Relaxed crystal structures

MgMo2O7 (C2), relaxed in r2SCAN:
{"group": "C2", "cell": {"a": 7.639, "b": 8.148, "c": 5.046, "beta": 103.72}, "sites": [["Mg", "2a", 0, 0.309, 0], ["Mo", "4c", 0.2058, -0.0559, 0.4162], ["O", "2b", 0, 0.8495, 0.5], ["O", "4c", 0.3705, 0.9779, 0.7125], ["O", "4c", 0.139, 0.133, 0.2638], ["O", "4c", 0.2881, 0.8235, 0.1898]]}

MgMo2O7 (P-1), relaxed in r2SCAN:
{"group": "P-1", "cell": {"a": 4.797, "b": 5.185, "c": 5.453, "alpha": 93.2, "beta": 106.27, "gamma": 99.15}, "sites": [["Mg", "1a", 0, 0, 0], ["Mo", "2i", 0.3078, 0.2029, 0.6071], ["O", "1h", 0.5, 0.5, 0.5], ["O", "2i", 0.9527, 0.1581, 0.3407], ["O", "2i", 0.3816, 0.9553, 0.2618], ["O", "2i", 0.2258, 0.3256, 0.8719]]}

MgMo3O6 (Cm), relaxed in r2SCAN:
{"group": "Cm", "cell": {"a": 5.014, "b": 8.515, "c": 5.674, "beta": 108.48}, "sites": [["Mg", "2a", 0.82, 0, 0.5], ["Mo", "2a", 0.2862, 0, 0.0117], ["Mo", "4b", 0.8648, 0.151, 0.012], ["O", "2a", 0.0945, 0, 0.2832], ["O", "4b", 0.0872, 0.3443, 0.2191], ["O", "2a", 0.5987, 0, 0.7747], ["O", "4b", 0.0808, 0.1628, 0.7617]]}
